Relaxed crystal structures

LuAuS2 (R-3m), relaxed in r2SCAN+rVV10:
{"group": "R-3m", "cell": {"a": 3.929, "c": 22.081}, "sites": [["Au", "3a", 0, 0, 0], ["Lu", "3b", 0, 0, 0.5], ["S", "6c", 0, 0, 0.1033]]}

LuAuO2 (R-3m), relaxed in r2SCAN+rVV10:
{"group": "R-3m", "cell": {"a": 3.426, "c": 18.202}, "sites": [["Au", "3a", 0, 0, 0], ["Lu", "3b", 0, 0, 0.5], ["O", "6c", 0, 0, 0.1113]]}

AgLuO2 (R-3m), relaxed in r2SCAN+rVV10:
{"group": "R-3m", "cell": {"a": 3.382, "c": 18.661}, "sites": [["Ag", "3a", 0, 0, 0], ["Lu", "3b", 0, 0, 0.5], ["O", "6c", 0, 0, 0.1104]]}

AgLuS2 (P3m1), relaxed in r2SCAN+rVV10:
{"group": "P3m1", "cell": {"a": 3.91, "c": 6.667}, "sites": [["Lu", "1a", 0, 0, 0], ["S", "1b", "1/3", "2/3", 0.2284], ["S", "1c", "2/3", "1/3", 0.7959], ["Ag", "1c", "2/3", "1/3", 0.4305]]}

AgLuSe2 (P3m1), relaxed in r2SCAN+rVV10:
{"group": "P3m1", "cell": {"a": 4.074, "c": 6.962}, "sites": [["Lu", "1a", 0, 0, 0], ["Se", "1b", "1/3", "2/3", 0.2314], ["Se", "1c", "2/3", "1/3", 0.7921], ["Ag", "1c", "2/3", "1/3", 0.4258]]}

LuCuSe2 (P3m1), relaxed in r2SCAN+rVV10:
{"group": "P3m1", "cell": {"a": 3.998, "c": 6.326}, "sites": [["Lu", "1a", 0, 0, 0], ["Se", "1b", "1/3", "2/3", 0.2683], ["Se", "1c", "2/3", "1/3", 0.7658], ["Cu", "1c", "2/3", "1/3", 0.3858]]}

AgLuS2 (R3m), relaxed in r2SCAN+rVV10:
{"group": "R3m", "cell": {"a": 3.855, "c": 20.705}, "sites": [["Lu", "3a", 0, 0, 0], ["Ag", "3a", 0, 0, 0.1493], ["S", "3a", 0, 0, 0.2665], ["S", "3a", 0, 0, 0.7431]]}

LuCuS2 (R3m), relaxed in r2SCAN:
{"group": "R3m", "cell": {"a": 3.809, "c": 19.108}, "sites": [["Lu", "3a", 0, 0, 0], ["Cu", "3a", 0, 0, 0.1437], ["S", "3a", 0, 0, 0.2608], ["S", "3a", 0, 0, 0.7567]]}

LiLuSe2 (P3m1), relaxed in r2SCAN:
{"group": "P3m1", "cell": {"a": 4.027, "c": 6.886}, "sites": [["Lu", "1a", 0, 0, 0], ["Se", "1b", "1/3", "2/3", 0.2455], ["Se", "1c", "2/3", "1/3", 0.7868], ["Li", "1c", "2/3", "1/3", 0.4225]]}

LiLuTe2 (P3m1), relaxed in r2SCAN+rVV10:
{"group": "P3m1", "cell": {"a": 4.302, "c": 7.433}, "sites": [["Lu", "1a", 0, 0, 0], ["Te", "1b", "1/3", "2/3", 0.2454], ["Te", "1c", "2/3", "1/3", 0.7811], ["Li", "1c", "2/3", "1/3", 0.417]]}

AgLuS2 (P-3m1), relaxed in r2SCAN:
{"group": "P-3m1", "cell": {"a": 3.838, "c": 6.482}, "sites": [["Lu", "1a", 0, 0, 0], ["Ag", "1b", 0, 0, 0.5], ["S", "2d", "1/3", "2/3", 0.2336]]}

TlLuS2 (P-3m1), relaxed in r2SCAN+rVV10:
{"group": "P-3m1", "cell": {"a": 3.881, "c": 7.626}, "sites": [["Lu", "1a", 0, 0, 0], ["Tl", "1b", 0, 0, 0.5], ["S", "2d", "1/3", "2/3", 0.1937]]}
